Relaxed point defects in TaBO4 (I41/amd)

Each is one defect in a periodic cell, named by the atoms that it adds and removes. Nearby atoms may have rearranged, and its site needn't be the most stable one. Unless it was free, the lattice is the bulk crystal's, which may come from another functional.

One interstitial H atom (B8HO32Ta8, net moment 1 μB), relaxed in r2SCAN with the lattice free:
49
Lattice="-0.0131 -6.2459 -5.4757 6.2711 0.0116 -5.474 12.5215 -12.4712 -10.9451" pbc="T T T"
Ta 15.633 -17.139 -18.47
O 15.639 -15.101 -18.073
B 15.629 -14.005 -17.105
O 16.751 -13.989 -16.153
O 14.529 -14.032 -16.142
Ta 12.509 -14.029 -15.747
O 12.529 -12.015 -15.355
O 12.498 -16.045 -15.328
O 15.655 -12.002 -14.792
B 12.517 -10.904 -14.391
O 11.39 -13.987 -13.962
O 13.625 -14.033 -13.969
O 11.398 -10.929 -13.431
O 13.63 -10.882 -13.434
Ta 9.409 -10.902 -13.06
B 12.512 -14.018 -13.005
O 9.323 -12.875 -12.577
O 9.431 -8.907 -12.617
O 12.506 -8.912 -12.051
O 12.535 -12.903 -12.041
Ta 12.531 -10.903 -11.641
B 9.413 -7.781 -11.649
O 10.515 -10.94 -11.237
O 8.286 -10.659 -11.15
H 8.209 -9.676 -11.052
O 8.283 -7.896 -10.69
O 10.501 -7.765 -10.679
Ta 6.221 -7.787 -10.276
B 9.526 -10.901 -10.202
O 6.2 -9.801 -9.875
O 6.284 -5.781 -9.861
O 9.502 -9.789 -9.279
O 9.364 -5.778 -9.328
Ta 9.392 -7.776 -8.888
B 6.269 -4.673 -8.894
O 5.129 -7.786 -8.499
O 7.364 -7.815 -8.512
O 5.136 -4.702 -7.946
O 7.384 -4.661 -7.916
B 6.251 -7.805 -7.539
O 3.084 -6.694 -7.13
O 6.272 -6.713 -6.572
O 6.245 -2.636 -6.573
Ta 6.18 -4.688 -6.18
O 1.984 -4.658 -5.763
O 4.192 -4.687 -5.774
B 3.096 -4.674 -4.815
O 3.129 -3.567 -3.85
Ta 3.121 -1.547 -3.434
